Relaxed structures: Fm-3m Pt(111) on P42/mnm TiO2(100)

10 cells of Pt(111) on 5 of TiO2(100), with [21-3] along [012]; the film is strained by +1.8% and −0.6% in the plane and −0.6% along its normal. The learned potential PET-MAD placed the film on the substrate, for up to three pairs of terminations. DFT then relaxed up to 6 Å on each side of the interface, with the rest of the substrate held and the rest of the film rigid, and the same atoms of each slab alone.

The interface (O80Pt60Ti40), relaxed in r2SCAN+rVV10:
180
Lattice="-5.9148 4.5875 0 -2.9574 -9.175 0 0 0 44.8" pbc="T T F"
O -2.959 -7.46 6.867
O -5.917 -2.873 6.867
O -2.959 -2.873 6.867
O -5.917 1.715 6.867
O -2.959 1.715 6.867
Ti -4.44 -6.964 7.842
Ti -7.397 -2.377 7.842
Ti -4.44 -2.376 7.842
Ti -1.482 -2.377 7.842
Ti -4.44 2.211 7.842
O -5.912 -5.762 8.624
O -2.955 -5.762 8.624
O -5.912 -1.175 8.624
O -2.955 -1.175 8.624
O -5.912 3.413 8.624
O -7.393 -3.583 9.211
O -4.435 -3.583 9.211
O -1.478 -3.583 9.211
O -4.435 1.005 9.211
O -1.478 1.005 9.211
Ti -5.925 -4.62 10.084
Ti -2.967 -4.62 10.084
Ti -5.925 -0.033 10.084
Ti -2.967 -0.033 10.084
Ti -5.925 4.555 10.084
O -7.394 -5.435 10.979
O -4.437 -5.435 10.979
O -7.394 -0.848 10.979
O -4.437 -0.848 10.979
O -1.479 -0.848 10.979
O -2.957 -7.725 11.493
O -5.914 -3.138 11.493
O -2.957 -3.138 11.493
O -5.914 1.45 11.493
O -2.957 1.45 11.493
Ti -4.436 -6.881 12.398
Ti -7.394 -2.294 12.398
Ti -4.436 -2.294 12.398
Ti -1.479 -2.294 12.398
Ti -4.436 2.294 12.398
O -5.915 -5.983 13.295
O -2.957 -5.983 13.295
O -5.915 -1.396 13.295
O -2.957 -1.396 13.295
O -5.915 3.192 13.295
O -7.393 -3.69 13.793
O -4.436 -3.689 13.793
O -1.479 -3.689 13.793
O -4.436 0.898 13.793
O -1.479 0.898 13.793
Ti -5.915 -4.588 14.691
Ti -2.957 -4.588 14.691
Ti -5.915 0 14.691
Ti -2.957 0 14.691
Ti 0 0 14.691
O -7.393 -5.485 15.589
O -4.436 -5.485 15.589
O -7.393 -0.898 15.589
O -4.436 -0.898 15.589
O -1.479 -0.898 15.589
O -2.957 -7.779 16.087
O -5.915 -3.192 16.087
O -2.957 -3.192 16.087
O -5.915 1.396 16.087
O -2.957 1.396 16.087
Ti -4.436 -6.881 16.985
Ti -7.394 -2.294 16.985
Ti -4.436 -2.294 16.985
Ti -1.479 -2.294 16.985
Ti -4.436 2.294 16.985
O -5.915 -5.983 17.883
O -2.957 -5.983 17.883
O -5.915 -1.396 17.883
O -2.957 -1.396 17.883
O -5.915 3.192 17.883
O -7.393 -3.69 18.381
O -4.436 -3.689 18.381
O -1.479 -3.689 18.381
O -4.436 0.898 18.381
O -1.479 0.898 18.381
Ti -5.915 -4.588 19.279
Ti -2.957 -4.588 19.279
Ti -5.915 0 19.279
Ti -2.957 0 19.279
Ti 0 0 19.279
O -7.396 -0.907 20.149
O -4.443 -0.891 20.143
O -7.396 -5.481 20.159
O -4.433 -5.493 20.163
O -1.471 -0.876 20.152
O -2.972 -7.802 20.73
O -5.918 -3.214 20.717
O -2.951 -3.168 20.706
O -5.913 1.412 20.719
O -2.95 1.383 20.734
Ti -4.462 -6.936 21.603
Ti -7.38 -2.373 21.553
Ti -4.354 -2.278 21.574
Ti -4.508 2.291 21.553
Ti -1.518 -2.139 21.675
O -5.894 -5.858 22.382
O -2.928 -5.888 22.398
O -5.942 -1.285 22.369
O -3.007 -1.251 22.387
O -5.894 3.31 22.461
O -1.502 -3.483 23.011
O -7.403 -3.515 23.116
O -4.414 -3.484 23.098
O -4.417 1.121 23.099
O -1.471 1.085 23.175
Ti -5.918 0.011 23.616
Ti -5.881 -4.654 23.749
Ti -2.956 -4.647 23.735
Ti -0.024 -0.011 24.002
Ti -2.99 0.162 24.163
O -4.368 -5.495 24.615
O -1.612 -1.05 24.564
O -7.276 -5.455 24.673
O -4.587 -0.792 24.675
O -7.352 -0.621 24.742
Pt -3.194 -8.697 26.526
Pt -2.146 -1.518 26.542
Pt -2.92 1.215 26.482
Pt -3.954 -6.084 26.613
Pt -1.845 -4.249 26.572
Pt -6.625 -5.213 26.662
Pt -4.46 -3.345 26.67
Pt -7.029 -2.441 26.723
Pt -4.871 -0.684 26.698
Pt -5.569 2.008 26.719
Pt -2.683 -3.021 28.769
Pt -4.254 -7.568 28.87
Pt -2.219 -5.756 28.894
Pt -4.906 -4.851 28.912
Pt -7.521 -3.928 28.946
Pt -5.41 -2.13 28.95
Pt -0.641 -1.167 28.895
Pt -3.296 -0.298 28.895
Pt -5.996 0.565 28.918
Pt -3.951 2.423 28.929
Pt -5.31 -6.396 31.142
Pt -3.237 -4.541 31.103
Pt -1.15 -2.747 31.119
Pt -3.785 -1.845 31.116
Pt -6.486 -0.909 31.137
Pt -1.732 0.028 31.112
Pt -2.649 -7.295 31.152
Pt -5.897 -3.651 31.171
Pt -4.398 0.897 31.157
Pt -5.01 3.687 31.153
Pt -3.126 -8.884 33.362
Pt -3.718 -6.132 33.362
Pt -6.38 -5.214 33.362
Pt -1.648 -4.297 33.362
Pt -4.309 -3.379 33.362
Pt -6.971 -2.462 33.362
Pt -2.239 -1.544 33.362
Pt -4.901 -0.627 33.362
Pt -2.831 1.208 33.362
Pt -5.492 2.126 33.362
Pt -4.205 -7.667 35.595
Pt -2.135 -5.832 35.595
Pt -4.796 -4.914 35.595
Pt -7.458 -3.997 35.595
Pt -2.726 -3.079 35.595
Pt -5.388 -2.162 35.595
Pt -0.656 -1.244 35.595
Pt -3.318 -0.327 35.595
Pt -5.979 0.591 35.595
Pt -3.909 2.426 35.595
Pt -2.624 -7.363 37.867
Pt -5.286 -6.446 37.867
Pt -3.216 -4.611 37.867
Pt -5.877 -3.693 37.867
Pt -1.145 -2.776 37.867
Pt -3.807 -1.858 37.867
Pt -6.469 -0.941 37.867
Pt -1.737 -0.023 37.867
Pt -4.399 0.894 37.867
Pt -4.99 3.647 37.867

The strained slab of Fm-3m Pt(111) alone (Pt60), relaxed in r2SCAN+rVV10:
60
Lattice="-5.9148 4.5875 0 -2.9574 -9.175 0 0 0 25.6" pbc="T T F"
Pt -3.164 -8.718 7.221
Pt -3.756 -5.966 7.22
Pt -6.418 -5.048 7.221
Pt -1.686 -4.13 7.221
Pt -4.347 -3.213 7.221
Pt -7.009 -2.295 7.221
Pt -2.277 -1.378 7.221
Pt -4.939 -0.46 7.221
Pt -2.869 1.375 7.221
Pt -5.53 2.292 7.221
Pt -4.235 -7.512 9.478
Pt -2.164 -5.677 9.477
Pt -4.826 -4.76 9.478
Pt -7.487 -3.842 9.478
Pt -2.756 -2.924 9.478
Pt -5.418 -2.007 9.478
Pt -0.686 -1.088 9.478
Pt -3.349 -0.171 9.478
Pt -6.01 0.747 9.478
Pt -3.939 2.581 9.478
Pt -2.659 -7.233 11.698
Pt -5.321 -6.315 11.698
Pt -3.25 -4.48 11.698
Pt -5.912 -3.563 11.698
Pt -1.181 -2.645 11.699
Pt -3.842 -1.728 11.698
Pt -6.504 -0.81 11.698
Pt -1.773 0.108 11.699
Pt -4.434 1.025 11.699
Pt -5.025 3.777 11.698
Pt -3.15 -8.784 13.916
Pt -3.742 -6.032 13.916
Pt -6.404 -5.114 13.916
Pt -1.672 -4.197 13.916
Pt -4.333 -3.28 13.916
Pt -6.995 -2.362 13.916
Pt -2.263 -1.445 13.916
Pt -4.925 -0.527 13.916
Pt -2.855 1.308 13.916
Pt -5.516 2.225 13.916
Pt -4.229 -7.567 16.148
Pt -2.159 -5.732 16.148
Pt -4.821 -4.814 16.148
Pt -7.482 -3.897 16.148
Pt -2.75 -2.979 16.148
Pt -5.412 -2.062 16.148
Pt -0.68 -1.145 16.148
Pt -3.342 -0.227 16.148
Pt -6.003 0.691 16.148
Pt -3.933 2.526 16.148
Pt -2.648 -7.263 18.421
Pt -5.31 -6.346 18.421
Pt -3.24 -4.511 18.421
Pt -5.902 -3.593 18.421
Pt -1.17 -2.676 18.421
Pt -3.831 -1.758 18.421
Pt -6.493 -0.841 18.421
Pt -1.761 0.077 18.421
Pt -4.423 0.994 18.421
Pt -5.014 3.747 18.421
